Relaxed surfaces of In2SiO5 (C2/c)

Miller indices refer to the conventional cell with roughly a = 14.1 Å, b = 6.5 Å, c = 10.1 Å, beta = 122.2°. A slab's termination, or an adsorbate's site, needn't be the most stable one. Unless it was free, the lattice is the bulk crystal's, which may come from another functional.

A (10-1) slab (24 In, 60 O and 12 Si atoms), relaxed in r2SCAN:
96
Lattice="6.5636 0 0 0 12.2334 0 0 0 28.9437" pbc="T T F"
O 4.722 2.185 7.252
O 3.932 4.789 7.331
O 5.124 8.301 7.252
O 5.913 10.905 7.331
In 4.689 0.216 7.751
In 5.157 6.333 7.751
Si 4.094 3.389 8.142
O 0.545 5.688 8.14
Si 5.751 9.506 8.142
O 2.737 11.805 8.14
O 2.669 2.904 8.833
O 0.613 9.021 8.833
In 0.758 3.781 9.044
In 2.524 9.898 9.044
O 5.142 3.728 9.388
O 4.703 9.845 9.388
O 0.528 1.68 9.715
O 2.754 7.796 9.715
In 2.465 0.841 9.9
O 4.603 0.801 9.854
O 5.242 6.918 9.854
In 0.817 6.957 9.9
Si 5.913 1.186 10.744
Si 3.932 7.303 10.744
O 0.644 4.924 10.778
O 2.637 11.04 10.778
In 4.966 4.374 11.413
O 3.484 5.906 11.447
In 4.879 10.49 11.413
O 6.361 12.023 11.447
O 5.58 2.307 11.862
O 4.265 8.423 11.862
O 2.24 1.141 12.098
O 1.042 7.257 12.098
O 3.071 3.635 12.532
O 0.21 9.752 12.532
In 1.624 5.2 12.599
In 1.657 11.317 12.599
Si 2.656 2.228 13.232
O 6.013 4.603 13.199
Si 0.626 8.345 13.232
O 3.832 10.72 13.199
In 5.833 2.483 13.987
In 4.013 8.6 13.987
O 3.848 1.705 14.203
O 1.411 2.541 14.247
O 5.998 7.821 14.203
O 1.871 8.658 14.247
O 5.998 0.409 14.74
O 1.411 5.689 14.697
O 3.848 6.526 14.74
O 1.871 11.806 14.697
In 5.833 5.748 14.957
In 4.013 11.864 14.957
O 6.013 3.627 15.744
Si 2.656 6.002 15.712
O 3.832 9.744 15.744
Si 0.626 12.119 15.712
In 1.624 3.03 16.344
In 1.657 9.147 16.344
O 3.071 4.595 16.412
O 0.21 10.712 16.412
O 1.042 0.973 16.845
O 2.24 7.09 16.845
O 5.58 5.924 17.081
O 4.265 12.041 17.081
O 3.484 2.324 17.497
In 4.966 3.857 17.531
O 6.361 8.441 17.497
In 4.879 9.973 17.531
Si 3.932 0.928 18.2
O 0.644 3.307 18.165
Si 5.913 7.044 18.2
O 2.637 9.424 18.165
In 0.817 1.273 19.044
In 2.465 7.39 19.044
O 5.242 1.313 19.089
O 4.603 7.429 19.089
O 2.754 0.434 19.228
O 0.528 6.551 19.228
O 5.142 4.502 19.556
O 4.703 10.619 19.556
In 0.758 4.45 19.9
In 2.524 10.566 19.9
O 2.669 5.326 20.11
O 0.613 11.443 20.11
O 0.545 2.542 20.804
Si 4.094 4.841 20.802
O 2.737 8.659 20.804
Si 5.751 10.958 20.802
In 5.157 1.898 21.193
In 4.689 8.014 21.193
O 3.932 3.442 21.612
O 5.913 9.558 21.612
O 4.722 6.046 21.691
O 5.124 12.162 21.691
